Relaxed structures from a DFT study of interstitial W at the Frank partial of interstitial type in Si (Fd-3m)

They can include metastable forms and reference structures, such as a clean host or a free molecule. Learned potentials proposed many of the starting structures, and made any amorphous part.

The defect in the dipole's cell (Si624W, charge +2), relaxed in r2SCAN:
625
Lattice="20.0514 -20.3168 -0.0005 20.2121 20.3168 -0.0013 0 0 15.3992" pbc="T T T"
Si 25.362 -12.399 0.014
Si 25.375 -10.055 0.043
Si 18.658 -9.749 0.019
Si 14.13 -9.145 0.011
Si 20.908 -9.007 0.032
Si 14.143 -6.757 0.044
W 29.539 -1.525 0.014
Si 23.339 5.916 0.049
Si 25.57 6.799 0.028
Si 18.805 9.015 0.03
Si 21.052 9.769 0.011
Si 14.329 10.037 0.049
Si 14.347 12.379 0.02
Si 27.665 -9.538 0.079
Si 27.641 -7.152 0.081
Si 20.933 -6.655 0.063
Si 29.91 -6.609 0.078
Si 23.216 -5.974 0.071
Si 16.38 -5.891 0.061
Si 29.991 -4.201 0.061
Si 23.265 -3.595 0.096
Si 16.392 -3.513 0.106
Si 25.566 -2.899 0.102
Si 11.804 -2.807 0.118
Si 18.673 -2.736 0.107
Si 21.051 2.751 0.102
Si 27.977 2.859 0.079
Si 23.329 3.536 0.088
Si 16.459 3.598 0.122
Si 16.503 5.972 0.085
Si 9.78 6.55 0.119
Si 18.781 6.665 0.064
Si 12.045 7.125 0.102
Si 12.046 9.505 0.08
Si 25.645 -0.476 0.16
Si 18.726 -0.366 0.168
Si 21.004 0.379 0.154
Si 14.171 2.888 0.153
Si 9.758 4.155 0.17
Si 27.971 0.334 0.265
Si 14.18 0.47 0.267
Si 11.916 -0.296 0.423
Si 8.287 -1.334 1.475
Si 5.998 -1.134 1.606
Si 33.643 -1.114 1.714
Si 5.936 1.126 1.666
Si 33.756 1.154 1.733
Si 31.51 1.539 1.746
Si 22.068 18.35 1.749
Si 19.736 -19.146 1.782
Si 6.385 -4.76 1.845
Si 8.503 -3.628 1.843
Si 35.775 -1.943 1.768
Si 3.823 1.954 1.76
Si 37.804 1.988 1.782
Si 22.129 16.009 1.843
Si 19.918 19.159 1.778
Si 24.114 -16.064 1.879
Si 17.562 -15.986 1.865
Si 19.758 -15.199 1.873
Si 26.443 -13.258 1.939
Si 13.111 -13.142 1.894
Si 19.759 -12.868 1.908
Si 15.293 -12.195 1.907
Si 21.994 -12.145 1.921
Si 15.29 -9.844 1.935
Si 10.816 -9.554 1.902
Si 17.519 -9.002 1.949
Si 10.861 -7.178 1.893
Si 33.359 -4.764 1.932
Si 35.643 -4.25 1.882
Si 31.239 3.816 1.907
Si 6.36 4.734 1.899
Si 33.36 4.863 1.882
Si 26.737 6.064 1.949
Si 28.847 7.243 1.901
Si 22.202 9.032 1.938
Si 28.892 9.62 1.898
Si 24.427 9.895 1.919
Si 17.711 12.147 1.92
Si 24.434 12.252 1.887
Si 19.943 12.88 1.898
Si 13.262 13.231 1.945
Si 26.615 13.232 1.87
Si 19.938 15.211 1.864
Si 28.743 -10.453 2.011
Si 22.015 -9.81 1.955
Si 24.291 -9.19 1.971
Si 31.009 -7.51 2.007
Si 24.309 -6.827 1.997
Si 17.533 -6.643 1.982
Si 26.591 -6.221 2.016
Si 12.985 -6.021 1.973
Si 19.797 -5.874 1.991
Si 26.617 -3.816 2.032
Si 12.973 -3.587 2.032
Si 19.832 -3.512 2.023
Si 22.127 -2.785 2.026
Si 15.237 -2.734 2.039
Si 17.606 2.795 2.047
Si 24.505 2.754 2.005
Si 19.895 3.528 2.023
Si 26.761 3.622 1.993
Si 19.925 5.891 1.99
Si 13.113 6.195 2.03
Si 22.186 6.67 1.971
Si 15.394 6.815 2.007
Si 8.697 7.484 2.029
Si 15.418 9.177 1.976
Si 17.69 9.811 1.953
Si 10.958 10.424 2.001
Si 28.891 -3.18 2.115
Si 22.187 -0.41 2.058
Si 17.584 0.42 2.1
Si 24.48 0.355 2.077
Si 10.793 3.149 2.129
Si 13.073 3.79 2.069
Si 15.314 -0.341 2.163
Si 29.08 -0.77 2.435
Si 10.871 0.714 2.425
Si 8.814 -0.066 3.338
Si 30.973 0.124 3.517
Si 5.018 -1.922 3.554
Si 7.137 1.595 3.585
Si 20.731 -18.343 3.721
Si 32.587 -1.579 3.705
Si 2.86 -1.158 3.665
Si 36.8 -1.145 3.698
Si 2.821 1.155 3.688
Si 36.839 1.169 3.717
Si 34.703 1.959 3.672
Si 18.894 18.352 3.701
Si 20.826 -16.001 3.796
Si 23.046 -15.267 3.808
Si 16.483 -15.212 3.8
Si 23.079 -12.953 3.844
Si 16.444 -12.89 3.83
Si 18.656 -12.09 3.839
Si 11.964 -10.205 3.831
Si 9.711 -6.528 3.809
Si 5.179 -4.21 3.761
Si 9.728 -4.139 3.791
Si 32.274 -3.872 3.834
Si 7.442 3.878 3.821
Si 29.974 4.233 3.834
Si 34.53 4.253 3.797
Si 29.991 6.613 3.829
Si 32.136 7.751 3.821
Si 25.588 9.188 3.845
Si 27.744 10.265 3.824
Si 21.055 12.11 3.826
Si 27.787 12.629 3.801
Si 23.264 12.924 3.808
Si 16.62 12.951 3.841
Si 23.225 15.245 3.773
Si 16.653 15.265 3.812
Si 18.864 16.009 3.786
Si 25.36 -12.399 3.864
Si 25.376 -10.056 3.894
Si 18.659 -9.75 3.871
Si 27.662 -9.533 3.931
Si 14.128 -9.148 3.863
Si 20.908 -9.007 3.883
Si 27.66 -7.151 3.938
Si 14.143 -6.758 3.895
Si 20.931 -6.656 3.914
Si 29.927 -6.588 3.943
Si 23.211 -5.972 3.925
Si 16.38 -5.891 3.911
Si 21.057 2.75 3.945
Si 27.923 2.868 3.931
Si 23.336 3.53 3.928
Si 23.342 5.913 3.894
Si 16.503 5.971 3.933
Si 18.78 6.665 3.912
Si 25.573 6.794 3.874
Si 12.044 7.129 3.95
Si 18.805 9.015 3.879
Si 12.044 9.511 3.928
Si 21.051 9.77 3.859
Si 14.329 10.037 3.899
Si 14.346 12.379 3.872
Si 29.974 -4.197 3.982
Si 23.257 -3.596 3.952
Si 16.394 -3.513 3.954
Si 25.545 -2.889 3.968
Si 11.803 -2.808 3.967
Si 18.677 -2.735 3.953
Si 25.573 -0.465 4.038
Si 18.74 -0.365 4.006
Si 21.029 0.378 3.984
Si 14.171 2.887 4.001
Si 16.459 3.597 3.969
Si 9.757 4.155 4.019
Si 9.779 6.55 3.969
Si 27.834 0.343 4.136
Si 14.178 0.468 4.113
Si 11.915 -0.297 4.271
Si 8.28 -1.334 5.326
Si 5.99 -1.135 5.46
Si 5.936 1.126 5.518
Si 31.428 1.395 5.469
Si 33.768 -1.106 5.629
Si 33.707 1.156 5.565
Si 3.823 1.952 5.613
Si 22.061 18.35 5.598
Si 19.908 19.157 5.628
Si 19.728 -19.149 5.655
Si 24.114 -16.066 5.729
Si 17.562 -15.991 5.722
Si 19.758 -15.203 5.728
Si 13.094 -13.185 5.741
Si 10.861 -7.178 5.744
Si 6.383 -4.757 5.695
Si 35.635 -4.253 5.734
Si 8.502 -3.627 5.693
Si 35.863 -1.952 5.655
Si 37.792 1.982 5.668
Si 31.206 3.696 5.726
Si 6.359 4.733 5.749
Si 33.325 4.808 5.726
Si 24.432 12.253 5.736
Si 19.943 12.881 5.748
Si 26.612 13.235 5.719
Si 19.939 15.213 5.715
Si 22.129 16.009 5.693
Si 26.442 -13.259 5.788
Si 19.758 -12.871 5.761
Si 15.277 -12.216 5.757
Si 21.993 -12.146 5.773
Si 15.282 -9.861 5.785
Si 22.015 -9.811 5.805
Si 10.814 -9.556 5.754
Si 24.291 -9.188 5.82
Si 17.511 -9.011 5.798
Si 24.312 -6.825 5.845
Si 17.527 -6.65 5.832
Si 12.985 -6.022 5.822
Si 19.79 -5.879 5.842
Si 33.345 -4.748 5.756
Si 26.736 3.627 5.848
Si 19.924 5.891 5.837
Si 26.727 6.065 5.805
Si 22.185 6.669 5.816
Si 28.84 7.242 5.76
Si 22.201 9.032 5.786
Si 15.419 9.175 5.824
Si 28.89 9.619 5.752
Si 17.691 9.811 5.802
Si 24.425 9.895 5.766
Si 17.711 12.147 5.768
Si 13.26 13.243 5.79
Si 28.744 -10.454 5.859
Si 31.012 -7.517 5.855
Si 26.593 -6.212 5.862
Si 26.634 -3.804 5.88
Si 12.973 -3.588 5.881
Si 19.823 -3.516 5.875
Si 28.91 -3.159 5.911
Si 22.113 -2.787 5.879
Si 15.236 -2.734 5.886
Si 22.152 -0.412 5.919
Si 17.584 0.42 5.939
Si 24.425 0.354 5.943
Si 17.606 2.795 5.893
Si 24.483 2.753 5.862
Si 19.895 3.527 5.868
Si 13.075 3.788 5.916
Si 13.115 6.192 5.876
Si 15.395 6.813 5.856
Si 8.696 7.484 5.878
Si 10.961 10.422 5.855
Si 15.315 -0.341 6.006
Si 10.794 3.148 5.978
Si 28.847 -0.709 6.161
Si 10.875 0.713 6.272
Si 8.819 -0.066 7.185
Si 30.835 0.055 7.272
Si 5.005 -1.923 7.407
Si 7.143 1.595 7.433
Si 32.524 -1.596 7.516
Si 2.843 -1.161 7.524
Si 2.826 1.151 7.543
Si 34.595 1.938 7.543
Si 20.738 -18.346 7.581
Si 20.829 -16.004 7.648
Si 5.178 -4.21 7.612
Si 9.728 -4.137 7.64
Si 36.842 -1.143 7.583
Si 36.763 1.168 7.585
Si 27.785 12.635 7.649
Si 23.224 15.245 7.624
Si 18.863 16.009 7.638
Si 18.924 18.353 7.575
Si 23.046 -15.267 7.658
Si 16.467 -15.226 7.652
Si 23.079 -12.954 7.694
Si 16.433 -12.903 7.679
Si 25.359 -12.401 7.714
Si 18.647 -12.098 7.688
Si 11.962 -10.218 7.679
Si 25.375 -10.058 7.742
Si 18.653 -9.757 7.72
Si 14.123 -9.155 7.711
Si 20.902 -9.012 7.732
Si 14.14 -6.764 7.744
Si 9.71 -6.525 7.657
Si 32.257 -3.891 7.672
Si 7.443 3.877 7.67
Si 29.969 4.18 7.662
Si 34.507 4.237 7.65
Si 23.333 5.916 7.745
Si 29.996 6.575 7.671
Si 25.561 6.803 7.723
Si 32.13 7.734 7.665
Si 18.805 9.016 7.73
Si 25.582 9.195 7.694
Si 21.052 9.769 7.71
Si 14.33 10.038 7.745
Si 27.738 10.273 7.671
Si 21.053 12.11 7.677
Si 14.348 12.381 7.712
Si 16.623 12.949 7.692
Si 23.263 12.923 7.659
Si 16.653 15.263 7.658
Si 27.66 -9.537 7.779
Si 27.658 -7.155 7.782
Si 20.926 -6.661 7.763
Si 29.922 -6.584 7.783
Si 23.206 -5.976 7.772
Si 16.375 -5.895 7.76
Si 29.944 -4.186 7.8
Si 23.248 -3.601 7.801
Si 16.388 -3.517 7.804
Si 25.535 -2.893 7.81
Si 11.805 -2.807 7.817
Si 18.667 -2.739 7.803
Si 20.987 0.378 7.832
Si 21.042 2.75 7.796
Si 27.897 2.843 7.779
Si 23.318 3.535 7.779
Si 16.462 3.596 7.819
Si 16.504 5.971 7.783
Si 9.78 6.548 7.817
Si 18.782 6.664 7.762
Si 12.048 7.119 7.797
Si 12.049 9.495 7.771
Si 25.516 -0.474 7.903
Si 18.715 -0.367 7.856
Si 14.173 2.888 7.851
Si 9.758 4.153 7.868
Si 27.771 0.316 7.989
Si 14.185 0.47 7.963
Si 11.92 -0.296 8.12
Si 8.286 -1.335 9.172
Si 5.996 -1.135 9.304
Si 31.246 1.285 9.333
Si 5.945 1.126 9.367
Si 33.562 1.129 9.445
Si 19.713 -19.15 9.502
Si 6.384 -4.757 9.545
Si 8.503 -3.627 9.543
Si 35.822 -1.949 9.498
Si 33.708 -1.127 9.453
Si 3.834 1.952 9.46
Si 37.772 1.977 9.51
Si 22.128 16.008 9.546
Si 22.054 18.35 9.468
Si 19.9 19.156 9.511
Si 24.115 -16.066 9.579
Si 17.56 -15.996 9.569
Si 19.756 -15.204 9.576
Si 26.442 -13.261 9.637
Si 13.077 -13.203 9.591
Si 19.756 -12.873 9.608
Si 15.264 -12.228 9.604
Si 21.991 -12.148 9.621
Si 15.275 -9.869 9.633
Si 10.813 -9.555 9.597
Si 17.505 -9.017 9.647
Si 10.86 -7.178 9.59
Si 33.347 -4.76 9.59
Si 35.632 -4.255 9.578
Si 31.169 3.627 9.573
Si 6.361 4.732 9.598
Si 33.294 4.78 9.574
Si 26.72 6.07 9.648
Si 28.837 7.241 9.589
Si 22.2 9.032 9.638
Si 28.889 9.618 9.592
Si 24.426 9.894 9.62
Si 17.71 12.148 9.622
Si 24.433 12.252 9.587
Si 19.941 12.882 9.601
Si 13.261 13.232 9.633
Si 26.613 13.235 9.57
Si 19.937 15.213 9.566
Si 28.744 -10.461 9.706
Si 22.013 -9.812 9.653
Si 24.29 -9.19 9.668
Si 31.017 -7.548 9.675
Si 24.31 -6.826 9.693
Si 17.521 -6.656 9.681
Si 26.595 -6.217 9.707
Si 12.984 -6.021 9.671
Si 19.783 -5.885 9.69
Si 26.626 -3.804 9.724
Si 12.973 -3.587 9.731
Si 19.814 -3.522 9.723
Si 22.099 -2.792 9.725
Si 15.236 -2.734 9.738
Si 17.606 2.795 9.747
Si 24.465 2.753 9.71
Si 19.894 3.527 9.724
Si 26.717 3.634 9.685
Si 19.924 5.891 9.69
Si 13.115 6.194 9.729
Si 22.185 6.669 9.671
Si 15.395 6.814 9.706
Si 8.696 7.48 9.726
Si 15.418 9.177 9.672
Si 17.691 9.812 9.654
Si 10.964 10.401 9.692
Si 28.918 -3.183 9.75
Si 22.102 -0.415 9.764
Si 17.584 0.42 9.799
Si 24.35 0.355 9.779
Si 10.795 3.149 9.827
Si 13.076 3.789 9.768
Si 15.315 -0.341 9.862
Si 28.77 -0.712 9.977
Si 10.877 0.713 10.122
Si 8.821 -0.068 11.035
Si 5.023 -1.924 11.255
Si 30.752 -0.089 11.311
Si 7.148 1.595 11.284
Si 20.744 -18.344 11.416
Si 32.531 -1.624 11.382
Si 2.867 -1.159 11.37
Si 2.832 1.153 11.385
Si 36.736 1.166 11.42
Si 34.564 1.93 11.377
Si 18.859 18.356 11.441
Si 20.829 -16.003 11.495
Si 23.046 -15.268 11.507
Si 16.468 -15.226 11.494
Si 23.077 -12.955 11.542
Si 16.432 -12.902 11.524
Si 18.646 -12.099 11.535
Si 11.96 -10.208 11.524
Si 9.711 -6.527 11.506
Si 5.18 -4.212 11.462
Si 9.729 -4.139 11.49
Si 32.276 -3.919 11.518
Si 36.751 -1.148 11.459
Si 7.445 3.878 11.52
Si 29.951 4.212 11.492
Si 34.51 4.233 11.483
Si 29.986 6.601 11.506
Si 32.126 7.748 11.51
Si 25.586 9.189 11.547
Si 27.743 10.266 11.519
Si 21.055 12.11 11.527
Si 27.787 12.629 11.498
Si 23.265 12.922 11.51
Si 16.618 12.953 11.545
Si 23.226 15.243 11.474
Si 16.649 15.268 11.507
Si 18.859 16.011 11.489
Si 25.357 -12.405 11.562
Si 25.371 -10.065 11.59
Si 18.651 -9.758 11.568
Si 27.656 -9.547 11.626
Si 14.124 -9.151 11.559
Si 20.9 -9.014 11.581
Si 27.655 -7.17 11.624
Si 14.14 -6.761 11.592
Si 20.921 -6.664 11.611
Si 29.932 -6.649 11.6
Si 23.199 -5.982 11.619
Si 16.377 -5.893 11.61
Si 29.982 -4.286 11.587
Si 23.236 -3.608 11.645
Si 27.875 2.869 11.617
Si 23.326 3.535 11.638
Si 23.338 5.916 11.599
Si 16.503 5.972 11.634
Si 18.781 6.664 11.613
Si 25.57 6.794 11.579
Si 18.805 9.015 11.58
Si 12.046 9.505 11.625
Si 21.051 9.769 11.561
Si 14.329 10.037 11.596
Si 14.345 12.38 11.561
Si 16.39 -3.515 11.656
Si 25.518 -2.903 11.65
Si 11.804 -2.807 11.667
Si 18.67 -2.737 11.656
Si 25.436 -0.479 11.718
Si 18.723 -0.366 11.719
Si 21.001 0.379 11.704
Si 27.632 0.35 11.745
Si 21.048 2.75 11.653
Si 14.172 2.888 11.702
Si 16.46 3.598 11.671
Si 9.759 4.155 11.718
Si 9.781 6.549 11.667
Si 12.046 7.126 11.651
Si 14.182 0.47 11.816
Si 11.918 -0.295 11.971
Si 8.291 -1.335 13.024
Si 29.12 -0.881 13.126
Si 6.003 -1.135 13.156
Si 5.945 1.126 13.214
Si 31.295 1.463 13.172
Si 19.724 -19.148 13.333
Si 33.585 1.142 13.308
Si 3.834 1.954 13.307
Si 37.787 1.983 13.329
Si 22.066 18.349 13.301
Si 19.916 19.158 13.335
Si 24.116 -16.064 13.428
Si 17.56 -15.991 13.414
Si 19.755 -15.203 13.423
Si 13.096 -13.156 13.433
Si 10.815 -9.555 13.449
Si 10.86 -7.178 13.441
Si 6.386 -4.76 13.395
Si 33.363 -4.772 13.436
Si 35.639 -4.246 13.434
Si 8.505 -3.628 13.393
Si 28.899 -3.271 13.44
Si 35.71 -1.931 13.395
Si 33.553 -1.123 13.397
Si 31.211 3.772 13.394
Si 6.361 4.734 13.448
Si 33.336 4.843 13.407
Si 28.846 7.238 13.447
Si 28.891 9.616 13.444
Si 24.434 12.251 13.437
Si 19.942 12.88 13.449
Si 26.615 13.232 13.419
Si 19.937 15.212 13.414
Si 22.128 16.008 13.393
Si 26.443 -13.259 13.487
Si 19.755 -12.872 13.457
Si 15.281 -12.205 13.452
Si 21.99 -12.15 13.47
Si 15.285 -9.852 13.481
Si 22.01 -9.815 13.503
Si 24.286 -9.198 13.517
Si 17.514 -9.007 13.497
Si 31.011 -7.525 13.538
Si 24.301 -6.837 13.539
Si 17.528 -6.647 13.531
Si 26.581 -6.236 13.547
Si 12.984 -6.021 13.521
Si 19.792 -5.878 13.541
Si 19.924 5.891 13.54
Si 26.732 6.062 13.509
Si 22.185 6.67 13.521
Si 22.201 9.032 13.488
Si 15.417 9.177 13.524
Si 17.691 9.811 13.503
Si 24.427 9.894 13.469
Si 17.711 12.146 13.469
Si 13.26 13.224 13.493
Si 28.742 -10.457 13.556
Si 26.606 -3.835 13.561
Si 12.973 -3.587 13.582
Si 19.824 -3.516 13.576
Si 22.114 -2.788 13.58
Si 15.236 -2.734 13.589
Si 22.144 -0.412 13.639
Si 17.605 2.795 13.598
Si 24.487 2.756 13.571
Si 19.894 3.528 13.576
Si 26.745 3.621 13.559
Si 13.075 3.79 13.618
Si 13.114 6.195 13.58
Si 15.394 6.815 13.557
Si 8.697 7.481 13.577
Si 10.959 10.413 13.556
Si 15.313 -0.341 13.713
Si 17.582 0.421 13.652
Si 24.416 0.36 13.663
Si 10.794 3.15 13.678
Si 10.875 0.715 13.973
Si 8.819 -0.065 14.887
Si 5.02 -1.924 15.102
Si 7.142 1.595 15.136
Si 2.863 -1.159 15.214
Si 30.746 0.512 15.201
Si 2.83 1.154 15.23
Si 36.792 1.176 15.249
Si 34.64 1.968 15.198
Si 20.744 -18.341 15.257
Si 20.83 -15.999 15.343
Si 16.474 -15.213 15.343
Si 5.18 -4.212 15.31
Si 9.729 -4.139 15.341
Si 32.232 -1.595 15.295
Si 36.811 -1.14 15.265
Si 34.512 4.263 15.334
Si 27.788 12.629 15.349
Si 23.226 15.244 15.322
Si 18.862 16.009 15.336
Si 18.9 18.352 15.261
Si 23.048 -15.264 15.356
Si 23.081 -12.951 15.392
Si 16.439 -12.89 15.374
Si 18.653 -12.091 15.386
Si 11.967 -10.2 15.377
Si 9.712 -6.528 15.357
Si 32.32 -3.93 15.382
Si 7.443 3.878 15.37
Si 30.021 4.234 15.367
Si 30.009 6.613 15.367
Si 32.145 7.759 15.366
Si 25.587 9.192 15.396
Si 27.744 10.266 15.37
Si 21.055 12.109 15.376
Si 16.621 12.949 15.392
Si 23.265 12.922 15.358
Si 16.652 15.263 15.358
